Relaxed structures from a DFT study of In on Hf's site next to Si on Hf's site in HfO2 (P21/c)

They can include metastable forms, forms that only their symmetry keeps from distorting, and reference structures, such as a clean host or a free molecule. Many lattices were held, and may come from another functional. Learned potentials proposed many of the starting structures, and made any amorphous part.

A supercell with the defect (30 Hf, 1 In, 64 O and 1 Si atoms, charge -1), relaxed in r2SCAN:
96
Lattice="1.7293 0 -10.4475 9.3624 0 5.2101 -5.1136 -10.3633 0.0068" pbc="T T T"
O -1.24 -8.727 -9.641
Hf -2.487 -10.157 -8.924
O -0.746 -6.056 -8.638
O 4.334 -0.892 -8.636
O 1.061 -9.027 -7.927
O 0.973 -3.809 -7.927
O 1.545 -6.547 -7.696
O 1.517 -1.317 -7.729
O -1.751 -9.508 -7.018
O 3.28 -4.319 -6.925
Hf -0.017 -5.393 -6.757
Hf 5.083 -0.24 -6.765
Si 4.542 -5.317 -6.659
Hf 7.257 -2.876 -6.417
Hf 2.185 -7.987 -6.301
Hf 2.106 -2.768 -6.311
O -1.182 -6.927 -6.038
O 3.881 -1.746 -6.048
O 3.941 -6.687 -5.93
O 5.577 -4.373 -5.691
O 0.655 -9.135 -5.342
O 5.719 -9.15 -5.32
O 0.595 -3.926 -5.329
O 1.119 -6.445 -5.104
O 6.177 -1.339 -5.133
O 1.102 -1.242 -5.106
O 6.372 -6.679 -4.938
O 2.964 -8.645 -4.451
O 7.902 -3.492 -4.501
O -2.166 -8.646 -4.406
O 2.896 -3.449 -4.416
Hf 9.714 -2.421 -4.183
Hf 4.7 -7.557 -4.1
Hf -0.448 -7.548 -4.124
Hf -0.478 -2.379 -4.131
Hf 4.583 -2.345 -4.14
Hf 6.86 -5.069 -3.762
Hf 1.76 -10.151 -3.71
Hf -3.379 -10.124 -3.663
Hf 1.753 -4.969 -3.688
O -1.549 -6.008 -3.452
O 3.448 -6.104 -3.356
O 3.472 -0.859 -3.431
O 8.568 -0.885 -3.433
O 5.315 -3.861 -2.866
O 0.205 -9.029 -2.728
O 5.312 -9.028 -2.702
O 0.203 -3.843 -2.733
O 0.713 -6.523 -2.481
O 5.772 -6.518 -2.465
O 0.668 -1.328 -2.492
O 5.786 -1.325 -2.519
O -2.597 -9.493 -1.812
O 2.53 -9.445 -1.819
O 2.512 -4.287 -1.832
O 7.595 -4.348 -1.848
Hf -0.876 -5.402 -1.52
Hf 4.218 -5.39 -1.522
Hf 4.241 -0.194 -1.525
Hf 9.338 -0.199 -1.535
Hf 6.45 -7.993 -1.071
Hf 1.319 -2.815 -1.079
Hf 6.462 -2.824 -1.143
Hf 1.359 -7.95 -1.039
O -2.03 -6.921 -0.798
O 3.043 -1.694 -0.848
O 8.17 -1.714 -0.835
O 3.003 -6.774 -0.636
O -0.309 -3.884 -0.168
O 4.895 -3.901 -0.216
O -0.196 -9.097 -0.106
O 4.861 -9.085 -0.079
O 0.246 -6.448 0.103
O 5.368 -6.424 0.08
O 0.201 -1.281 0.124
O 5.38 -1.23 0.087
O 7.2 -3.46 0.755
O 2.104 -3.441 0.763
O 2.083 -8.562 0.88
Hf 3.807 -2.356 1.035
Hf -1.312 -7.563 1.091
Hf 3.861 -7.494 1.193
Hf 0.905 -10.122 1.532
In 0.93 -5.003 1.512
Hf 6.01 -4.984 1.52
O 7.722 -0.858 1.789
O 2.858 -5.935 2.206
O 4.586 -3.722 2.345
O 4.405 -9.056 2.529
O 5.216 -6.646 2.614
O 4.939 -1.27 2.72
O 1.67 -9.437 3.424
O 6.783 -4.325 3.389
Hf 8.46 -0.236 3.709
Hf 5.571 -7.965 4.134
O 7.233 -1.744 4.37

A supercell with the defect (30 Hf, 1 In, 64 O and 1 Si atoms, charge -1), relaxed in HSE06:
96
Lattice="1.7293 0 -10.4475 9.3624 0 5.2101 -5.1136 -10.3633 0.0068" pbc="T T T"
O -1.226 -8.743 -9.659
Hf -2.481 -10.155 -8.924
O -0.754 -6.072 -8.62
O 4.323 -0.908 -8.618
O 1.072 -9.028 -7.933
O 0.982 -3.811 -7.934
O 1.535 -6.547 -7.684
O 1.507 -1.314 -7.719
O -1.738 -9.489 -7.036
O 3.288 -4.308 -6.938
Hf -0.02 -5.393 -6.757
Hf 5.079 -0.243 -6.763
Si 4.537 -5.318 -6.66
Hf 7.264 -2.879 -6.422
Hf 2.186 -7.991 -6.3
Hf 2.108 -2.768 -6.308
O -1.191 -6.911 -6.019
O 3.867 -1.727 -6.027
O 3.934 -6.676 -5.918
O 5.586 -4.383 -5.713
O 5.732 -9.15 -5.326
O 0.667 -9.138 -5.348
O 0.605 -3.925 -5.336
O 1.11 -6.449 -5.093
O 6.163 -1.345 -5.124
O 1.09 -1.246 -5.099
O 6.369 -6.689 -4.924
O 2.973 -8.657 -4.463
O 7.911 -3.512 -4.522
O -2.155 -8.66 -4.422
O 2.903 -3.46 -4.428
Hf 9.711 -2.422 -4.185
Hf 4.697 -7.557 -4.097
Hf -0.452 -7.547 -4.121
Hf -0.484 -2.379 -4.131
Hf 4.573 -2.339 -4.133
Hf 6.865 -5.072 -3.76
Hf -3.376 -10.122 -3.662
Hf 1.764 -10.15 -3.708
Hf 1.759 -4.969 -3.687
O -1.553 -6.023 -3.434
O 3.46 -0.871 -3.41
O 8.558 -0.9 -3.418
O 3.441 -6.116 -3.34
O 5.326 -3.86 -2.879
O 0.215 -9.031 -2.735
O 5.322 -9.03 -2.708
O 0.215 -3.844 -2.741
O 0.706 -6.52 -2.469
O 5.762 -6.516 -2.458
O 0.657 -1.326 -2.484
O 5.774 -1.321 -2.508
O 7.605 -4.334 -1.867
O -2.587 -9.474 -1.828
O 2.538 -9.433 -1.833
O 2.522 -4.274 -1.846
Hf -0.877 -5.402 -1.518
Hf 4.212 -5.392 -1.52
Hf 4.236 -0.19 -1.522
Hf 9.334 -0.2 -1.535
Hf 6.456 -7.993 -1.071
Hf 1.323 -2.815 -1.079
Hf 6.467 -2.826 -1.145
Hf 1.367 -7.948 -1.035
O -2.039 -6.902 -0.778
O 3.031 -1.675 -0.831
O 8.159 -1.699 -0.818
O 2.999 -6.764 -0.622
O -0.302 -3.879 -0.177
O 4.904 -3.899 -0.229
O -0.184 -9.092 -0.112
O 4.874 -9.085 -0.085
O 0.241 -6.447 0.116
O 5.359 -6.424 0.086
O 0.189 -1.282 0.132
O 5.365 -1.227 0.096
O 2.112 -3.453 0.746
O 7.212 -3.477 0.734
O 2.094 -8.577 0.866
Hf 3.802 -2.355 1.034
Hf -1.315 -7.563 1.093
Hf 3.862 -7.494 1.195
Hf 0.909 -10.122 1.534
In 0.931 -4.999 1.515
Hf 6.018 -4.986 1.52
O 7.71 -0.875 1.807
O 2.85 -5.944 2.213
O 4.608 -3.713 2.328
O 4.413 -9.059 2.523
O 5.213 -6.648 2.614
O 4.928 -1.266 2.73
O 1.677 -9.427 3.413
O 6.796 -4.311 3.37
Hf 8.456 -0.236 3.711
Hf 5.575 -7.961 4.137
O 7.224 -1.732 4.386

A supercell with the defect (30 Hf, 1 In, 64 O and 1 Si atoms, charge -1), relaxed in PBEsol:
96
Lattice="1.7293 0 -10.4475 9.3624 0 5.2101 -5.1136 -10.3633 0.0068" pbc="T T T"
O -1.241 -8.724 -9.642
Hf -2.489 -10.152 -8.926
O -0.75 -6.055 -8.637
O 4.334 -0.888 -8.635
O 1.061 -9.027 -7.925
O 0.975 -3.811 -7.922
O 1.541 -6.549 -7.699
O 1.517 -1.32 -7.733
O -1.749 -9.509 -7.019
O 3.293 -4.311 -6.926
Hf -0.016 -5.398 -6.756
Hf 5.086 -0.243 -6.764
Si 4.564 -5.32 -6.664
Hf 7.255 -2.879 -6.411
Hf 2.185 -7.991 -6.303
Hf 2.105 -2.772 -6.31
O -1.185 -6.928 -6.036
O 3.88 -1.743 -6.044
O 3.943 -6.694 -5.933
O 5.594 -4.361 -5.672
O 0.655 -9.133 -5.341
O 5.718 -9.149 -5.319
O 0.596 -3.927 -5.326
O 1.118 -6.443 -5.107
O 6.179 -1.332 -5.133
O 1.102 -1.243 -5.109
O 6.371 -6.674 -4.942
O 2.966 -8.643 -4.451
O 7.907 -3.487 -4.496
O -2.164 -8.646 -4.405
O 2.899 -3.447 -4.415
Hf 9.719 -2.415 -4.18
Hf 4.703 -7.552 -4.099
Hf -0.447 -7.542 -4.124
Hf -0.478 -2.375 -4.132
Hf 4.586 -2.339 -4.138
Hf 6.857 -5.062 -3.76
Hf -3.381 -10.121 -3.664
Hf 1.759 -10.144 -3.711
Hf 1.751 -4.964 -3.69
O -1.557 -6.008 -3.451
O 3.45 -6.099 -3.36
O 3.47 -0.858 -3.428
O 8.568 -0.883 -3.433
O 5.314 -3.858 -2.855
O 0.206 -9.027 -2.725
O 5.313 -9.029 -2.701
O 0.202 -3.842 -2.733
O 0.71 -6.523 -2.486
O 5.772 -6.519 -2.466
O 0.667 -1.329 -2.496
O 5.785 -1.326 -2.521
O -2.597 -9.495 -1.811
O 2.531 -9.449 -1.821
O 7.596 -4.351 -1.847
O 2.511 -4.292 -1.831
Hf -0.877 -5.406 -1.522
Hf 4.218 -5.396 -1.522
Hf 4.242 -0.2 -1.524
Hf 9.34 -0.206 -1.536
Hf 6.448 -7.999 -1.072
Hf 1.315 -2.82 -1.082
Hf 6.457 -2.83 -1.142
Hf 1.354 -7.957 -1.043
O -2.034 -6.922 -0.799
O 3.043 -1.698 -0.848
O 8.167 -1.717 -0.835
O 3.004 -6.784 -0.644
O -0.312 -3.883 -0.17
O 4.894 -3.906 -0.205
O -0.199 -9.098 -0.105
O 4.863 -9.089 -0.079
O 0.243 -6.447 0.099
O 5.367 -6.426 0.078
O 0.201 -1.278 0.121
O 5.378 -1.231 0.085
O 7.199 -3.46 0.755
O 2.101 -3.434 0.761
O 2.084 -8.567 0.874
Hf 3.807 -2.353 1.039
Hf -1.313 -7.558 1.091
Hf 3.863 -7.498 1.186
Hf 0.902 -10.119 1.531
In 0.929 -4.999 1.513
Hf 6.002 -4.979 1.519
O 7.719 -0.859 1.791
O 2.854 -5.942 2.189
O 4.569 -3.732 2.356
O 4.405 -9.056 2.529
O 5.206 -6.641 2.616
O 4.938 -1.277 2.717
O 1.67 -9.441 3.423
O 6.782 -4.323 3.387
Hf 8.461 -0.242 3.709
Hf 5.565 -7.97 4.133
O 7.233 -1.745 4.372

A supercell with the defect (30 Hf, 1 In, 64 O and 1 Si atoms, charge -1), relaxed in RPBE:
96
Lattice="1.7293 0 -10.4475 9.3624 0 5.2101 -5.1136 -10.3633 0.0068" pbc="T T T"
O -1.262 -8.695 -9.609
Hf -2.493 -10.158 -8.925
O -0.726 -6.018 -8.676
O 4.355 -0.86 -8.669
O 1.047 -9.026 -7.92
O 0.962 -3.807 -7.917
O 1.558 -6.55 -7.712
O 1.531 -1.324 -7.744
O -1.775 -9.547 -6.983
O 3.271 -4.342 -6.896
Hf -0.015 -5.393 -6.76
Hf 5.088 -0.237 -6.769
Si 4.57 -5.317 -6.669
Hf 7.247 -2.874 -6.408
Hf 2.189 -7.983 -6.305
Hf 2.108 -2.769 -6.314
O -1.163 -6.961 -6.074
O 3.912 -1.786 -6.086
O 3.969 -6.715 -5.965
O 5.567 -4.349 -5.649
O 0.64 -9.131 -5.337
O 5.703 -9.148 -5.314
O 0.581 -3.929 -5.321
O 1.132 -6.438 -5.117
O 6.195 -1.324 -5.145
O 1.118 -1.237 -5.118
O 6.378 -6.657 -4.963
O 7.883 -3.452 -4.464
O -2.186 -8.616 -4.376
O 2.95 -8.619 -4.428
O 2.876 -3.416 -4.385
Hf 4.597 -2.354 -4.151
Hf 9.717 -2.42 -4.182
Hf 4.706 -7.553 -4.107
Hf -0.447 -7.545 -4.129
Hf -0.475 -2.38 -4.133
Hf 6.856 -5.062 -3.761
Hf -3.381 -10.128 -3.666
Hf 1.756 -10.148 -3.714
Hf 1.749 -4.967 -3.691
O -1.543 -5.978 -3.487
O 8.589 -0.854 -3.465
O 3.498 -0.832 -3.471
O 3.464 -6.078 -3.388
O 5.297 -3.86 -2.844
O 0.191 -9.024 -2.721
O 5.298 -9.025 -2.695
O 0.185 -3.841 -2.725
O 0.721 -6.528 -2.498
O 5.787 -6.523 -2.476
O 0.682 -1.335 -2.504
O 5.804 -1.333 -2.533
O -2.619 -9.531 -1.78
O 2.512 -9.473 -1.792
O 7.575 -4.379 -1.814
O 2.492 -4.319 -1.803
Hf -0.878 -5.403 -1.526
Hf 4.222 -5.391 -1.526
Hf 4.244 -0.201 -1.531
Hf 9.341 -0.201 -1.537
Hf 6.444 -7.996 -1.071
Hf 1.315 -2.817 -1.079
Hf 6.454 -2.825 -1.139
Hf 1.349 -7.953 -1.045
O 3.067 -1.732 -0.881
O 8.189 -1.748 -0.867
O -2.01 -6.959 -0.835
O 3.015 -6.802 -0.666
O -0.324 -3.891 -0.158
O 4.878 -3.909 -0.191
O -0.213 -9.105 -0.101
O 4.841 -9.089 -0.073
O 0.254 -6.443 0.087
O 5.379 -6.424 0.074
O 0.215 -1.276 0.112
O 5.397 -1.231 0.074
O 2.081 -3.409 0.792
O 7.172 -3.426 0.793
O 2.056 -8.53 0.908
Hf 3.811 -2.361 1.039
Hf -1.31 -7.561 1.088
Hf 3.856 -7.498 1.188
Hf 0.902 -10.123 1.527
In 0.93 -5.003 1.512
Hf 5.993 -4.981 1.526
O 7.745 -0.824 1.754
O 2.865 -5.914 2.173
O 4.533 -3.746 2.379
O 4.393 -9.051 2.534
O 5.205 -6.635 2.622
O 4.955 -1.283 2.705
O 1.655 -9.463 3.448
O 6.756 -4.354 3.422
Hf 8.463 -0.239 3.706
Hf 5.565 -7.968 4.131
O 7.248 -1.768 4.34
